Relaxed structures from a DFT study of CNC(CH3)NC adsorbed on Co(0001)

They can include metastable forms and reference structures, such as a clean host or a free molecule. Learned potentials proposed many of the starting structures, and made any amorphous part.

A slab (C4Co64H3N2, net moment 101.6 μB), relaxed in rev-vdW-DF2 with the first 32 atoms held:
73
Lattice="9.913 0 0 -4.9565 8.5849 0 0 0 25" pbc="T T F"
Co 0 1.431 6
Co 2.478 1.431 6
Co 4.957 1.431 6
Co 7.435 1.431 6
Co -1.239 3.577 6
Co 1.239 3.577 6
Co 3.717 3.577 6
Co 6.196 3.577 6
Co -2.478 5.723 6
Co 0 5.723 6
Co 2.478 5.723 6
Co 4.957 5.723 6
Co -3.717 7.87 6
Co -1.239 7.87 6
Co 1.239 7.87 6
Co 3.717 7.87 6
Co 1.239 0.715 8.001
Co 3.717 0.715 8.001
Co 6.196 0.715 8.001
Co 8.674 0.715 8.001
Co 0 2.862 8.001
Co 2.478 2.862 8.001
Co 4.957 2.862 8.001
Co 7.435 2.862 8.001
Co -1.239 5.008 8.001
Co 1.239 5.008 8.001
Co 3.717 5.008 8.001
Co 6.196 5.008 8.001
Co -2.478 7.154 8.001
Co 0 7.154 8.001
Co 2.478 7.154 8.001
Co 4.957 7.154 8.001
Co 0.009 1.432 10.037
Co 2.48 1.42 10.037
Co 4.96 1.43 10.034
Co 7.442 1.427 10.034
Co -1.232 3.581 10.033
Co 1.243 3.57 10.033
Co 3.714 3.579 10.046
Co 6.198 3.574 10.034
Co -2.474 5.722 10.041
Co 0.003 5.722 10.021
Co 2.487 5.723 10.033
Co 4.966 5.727 10.037
Co -3.714 7.867 10.043
Co -1.236 7.866 10.041
Co 1.239 7.861 10.033
Co 3.721 7.861 10.037
Co 1.238 0.699 11.982
Co 3.731 0.713 11.974
Co 6.204 0.707 11.969
Co 8.677 0.714 11.969
Co -0.019 2.846 12.047
Co 2.496 2.816 12.014
Co 4.955 2.863 11.973
Co 7.446 2.859 11.969
Co -1.239 5.016 11.974
Co 1.248 5.003 12.038
Co 3.766 5.016 12.014
Co 6.205 4.997 11.974
Co -2.472 7.151 11.981
Co -0.007 7.15 11.974
Co 2.482 7.178 12.047
Co 4.97 7.163 11.982
C 1.189 3.568 13.296
C 2.462 5.771 13.296
N 1.423 3.545 14.569
N 2.599 5.58 14.569
C 2.08 4.523 15.219
C 2.305 4.392 16.686
H 3.244 3.843 16.868
H 2.402 5.381 17.148
H 1.491 3.824 17.15

A slab (C4Co64H3N2, net moment 101.9 μB), relaxed in rev-vdW-DF2 with the first 32 atoms held:
73
Lattice="9.913 0 0 -4.9565 8.5849 0 0 0 25" pbc="T T F"
Co 0 1.431 6
Co 2.478 1.431 6
Co 4.957 1.431 6
Co 7.435 1.431 6
Co -1.239 3.577 6
Co 1.239 3.577 6
Co 3.717 3.577 6
Co 6.196 3.577 6
Co -2.478 5.723 6
Co 0 5.723 6
Co 2.478 5.723 6
Co 4.957 5.723 6
Co -3.717 7.87 6
Co -1.239 7.87 6
Co 1.239 7.87 6
Co 3.717 7.87 6
Co 1.239 0.715 8.001
Co 3.717 0.715 8.001
Co 6.196 0.715 8.001
Co 8.674 0.715 8.001
Co 0 2.862 8.001
Co 2.478 2.862 8.001
Co 4.957 2.862 8.001
Co 7.435 2.862 8.001
Co -1.239 5.008 8.001
Co 1.239 5.008 8.001
Co 3.717 5.008 8.001
Co 6.196 5.008 8.001
Co -2.478 7.154 8.001
Co 0 7.154 8.001
Co 2.478 7.154 8.001
Co 4.957 7.154 8.001
Co 0.01 1.428 10.035
Co 2.484 1.412 10.01
Co 4.957 1.427 10.033
Co 7.441 1.427 10.037
Co -1.24 3.574 10.036
Co 1.23 3.581 10.021
Co 3.736 3.581 10.02
Co 6.207 3.575 10.036
Co -2.474 5.721 10.042
Co 0.007 5.722 10.038
Co 4.959 5.721 10.039
Co -3.709 7.866 10.045
Co -1.238 7.864 10.047
Co 1.244 7.867 10.032
Co 3.723 7.867 10.033
Co 2.483 5.712 10.059
Co 1.237 0.71 12.049
Co 3.726 0.713 12.048
Co 6.19 0.715 11.97
Co 8.686 0.715 11.972
Co -0.033 2.866 11.967
Co 2.484 2.881 11.956
Co 4.997 2.865 11.965
Co 7.439 2.855 11.977
Co -1.226 5.011 11.979
Co 6.189 5.01 11.98
Co -2.474 7.136 11.987
Co 0.006 7.156 11.973
Co 2.481 7.167 11.974
Co 4.959 7.156 11.972
Co 1.252 5.002 12.067
Co 3.711 5.004 12.067
C 2.48 1.549 13.28
C 2.474 4.163 13.329
N 2.477 1.656 14.574
N 2.479 4.022 14.611
C 2.477 2.824 15.235
C 2.447 2.808 16.727
H 2.771 1.834 17.107
H 1.418 2.993 17.078
H 3.077 3.611 17.13

A slab (C4Co64H3N2, net moment 101.7 μB), relaxed in rev-vdW-DF2 with the first 32 atoms held:
73
Lattice="9.913 0 0 -4.9565 8.5849 0 0 0 25" pbc="T T F"
Co 0 1.431 6
Co 2.478 1.431 6
Co 4.957 1.431 6
Co 7.435 1.431 6
Co -1.239 3.577 6
Co 1.239 3.577 6
Co 3.717 3.577 6
Co 6.196 3.577 6
Co -2.478 5.723 6
Co 0 5.723 6
Co 2.478 5.723 6
Co 4.957 5.723 6
Co -3.717 7.87 6
Co -1.239 7.87 6
Co 1.239 7.87 6
Co 3.717 7.87 6
Co 1.239 0.715 8.001
Co 3.717 0.715 8.001
Co 6.196 0.715 8.001
Co 8.674 0.715 8.001
Co 0 2.862 8.001
Co 2.478 2.862 8.001
Co 4.957 2.862 8.001
Co 7.435 2.862 8.001
Co -1.239 5.008 8.001
Co 1.239 5.008 8.001
Co 3.717 5.008 8.001
Co 6.196 5.008 8.001
Co -2.478 7.154 8.001
Co 0 7.154 8.001
Co 2.478 7.154 8.001
Co 4.957 7.154 8.001
Co 0.005 1.43 10.035
Co 2.486 1.421 10.036
Co 4.957 1.431 10.039
Co 7.438 1.426 10.034
Co -1.232 3.574 10.034
Co 1.252 3.58 10.046
Co 3.722 3.57 10.035
Co 6.197 3.58 10.033
Co -2.474 5.722 10.04
Co -0.002 5.728 10.037
Co 2.478 5.723 10.033
Co 4.962 5.721 10.022
Co -3.713 7.866 10.039
Co -1.236 7.868 10.044
Co 1.243 7.862 10.038
Co 3.725 7.86 10.033
Co 1.233 0.713 11.971
Co 3.726 0.7 11.983
Co 6.201 0.714 11.97
Co 8.672 0.706 11.969
Co 2.466 2.813 12.017
Co 4.982 2.85 12.049
Co 0.009 2.861 11.974
Co 7.431 2.857 11.968
Co -1.241 4.998 11.973
Co 1.195 5.014 12.014
Co 3.716 5.005 12.041
Co 6.203 5.014 11.973
Co -2.478 7.151 11.981
Co -0.007 7.164 11.983
Co 2.482 7.178 12.049
Co 4.97 7.151 11.972
C 3.77 3.57 13.299
C 2.497 5.771 13.297
N 3.524 3.54 14.57
N 2.351 5.578 14.569
C 2.864 4.517 15.218
C 2.629 4.382 16.683
H 1.685 3.837 16.857
H 3.437 3.806 17.15
H 2.535 5.369 17.149

A slab (C4Co64H3N2, net moment 101.7 μB), relaxed in rev-vdW-DF2 with the first 32 atoms held:
73
Lattice="9.913 0 0 -4.9565 8.5849 0 0 0 25" pbc="T T F"
Co 0 1.431 6
Co 2.478 1.431 6
Co 4.957 1.431 6
Co 7.435 1.431 6
Co -1.239 3.577 6
Co 1.239 3.577 6
Co 3.717 3.577 6
Co 6.196 3.577 6
Co -2.478 5.723 6
Co 0 5.723 6
Co 2.478 5.723 6
Co 4.957 5.723 6
Co -3.717 7.87 6
Co -1.239 7.87 6
Co 1.239 7.87 6
Co 3.717 7.87 6
Co 1.239 0.715 8.001
Co 3.717 0.715 8.001
Co 6.196 0.715 8.001
Co 8.674 0.715 8.001
Co 0 2.862 8.001
Co 2.478 2.862 8.001
Co 4.957 2.862 8.001
Co 7.435 2.862 8.001
Co -1.239 5.008 8.001
Co 1.239 5.008 8.001
Co 3.717 5.008 8.001
Co 6.196 5.008 8.001
Co -2.478 7.154 8.001
Co 0 7.154 8.001
Co 2.478 7.154 8.001
Co 4.957 7.154 8.001
Co 0.001 1.431 10.039
Co 2.482 1.426 10.034
Co 4.962 1.43 10.035
Co 7.442 1.421 10.036
Co -1.234 3.57 10.035
Co 1.241 3.58 10.033
Co 3.725 3.574 10.034
Co 6.209 3.581 10.046
Co -2.479 5.723 10.033
Co 0.006 5.721 10.022
Co 2.483 5.722 10.04
Co 4.955 5.728 10.037
Co -3.713 7.862 10.038
Co -1.231 7.86 10.033
Co 1.244 7.867 10.039
Co 3.721 7.868 10.044
Co 1.245 0.714 11.97
Co 3.716 0.706 11.969
Co 6.19 0.713 11.972
Co 8.683 0.7 11.983
Co 0.026 2.85 12.048
Co 7.424 2.813 12.017
Co 2.475 2.857 11.968
Co 4.966 2.862 11.974
Co -1.24 5.005 12.041
Co 1.247 5.014 11.974
Co 3.716 4.998 11.973
Co 6.152 5.014 12.015
Co -2.474 7.178 12.048
Co 0.014 7.151 11.972
Co 2.479 7.151 11.981
Co 4.95 7.164 11.983
C -1.184 3.571 13.299
C -2.459 5.771 13.297
N -1.427 3.543 14.57
N -2.602 5.58 14.57
C -2.085 4.522 15.219
C -2.312 4.389 16.686
H 6.695 3.786 16.867
H -2.465 5.373 17.141
H -1.469 3.869 17.158

A slab (C4Co64H3N2, net moment 101.6 μB), relaxed in rev-vdW-DF2 with the first 32 atoms held:
73
Lattice="9.913 0 0 -4.9565 8.5849 0 0 0 25" pbc="T T F"
Co 0 1.431 6
Co 2.478 1.431 6
Co 4.957 1.431 6
Co 7.435 1.431 6
Co -1.239 3.577 6
Co 1.239 3.577 6
Co 3.717 3.577 6
Co 6.196 3.577 6
Co -2.478 5.723 6
Co 0 5.723 6
Co 2.478 5.723 6
Co 4.957 5.723 6
Co -3.717 7.87 6
Co -1.239 7.87 6
Co 1.239 7.87 6
Co 3.717 7.87 6
Co 1.239 0.715 8.001
Co 3.717 0.715 8.001
Co 6.196 0.715 8.001
Co 8.674 0.715 8.001
Co 0 2.862 8.001
Co 2.478 2.862 8.001
Co 4.957 2.862 8.001
Co 7.435 2.862 8.001
Co -1.239 5.008 8.001
Co 1.239 5.008 8.001
Co 3.717 5.008 8.001
Co 6.196 5.008 8.001
Co -2.478 7.154 8.001
Co 0 7.154 8.001
Co 2.478 7.154 8.001
Co 4.957 7.154 8.001
Co 0.008 1.432 10.037
Co 2.48 1.421 10.037
Co 4.96 1.43 10.034
Co 7.442 1.427 10.034
Co -1.232 3.581 10.033
Co 1.243 3.57 10.033
Co 3.713 3.579 10.046
Co 6.198 3.574 10.034
Co -2.474 5.722 10.041
Co 0.002 5.722 10.021
Co 2.486 5.723 10.033
Co 4.966 5.727 10.037
Co -3.714 7.868 10.043
Co -1.236 7.867 10.041
Co 1.239 7.861 10.033
Co 3.72 7.862 10.037
Co 1.238 0.699 11.982
Co 3.731 0.713 11.974
Co 6.204 0.707 11.969
Co 8.677 0.714 11.969
Co -0.02 2.846 12.047
Co 2.495 2.816 12.015
Co 4.954 2.863 11.973
Co 7.446 2.859 11.969
Co -1.239 5.016 11.974
Co 1.247 5.003 12.037
Co 3.765 5.016 12.015
Co 6.204 4.997 11.974
Co -2.473 7.151 11.981
Co -0.007 7.15 11.974
Co 2.482 7.179 12.047
Co 4.97 7.164 11.982
C 1.188 3.569 13.296
C 2.461 5.772 13.296
N 1.418 3.548 14.57
N 2.594 5.583 14.57
C 2.072 4.527 15.22
C 2.29 4.399 16.688
H 3.2 3.804 16.876
H 2.434 5.386 17.142
H 1.449 3.875 17.157
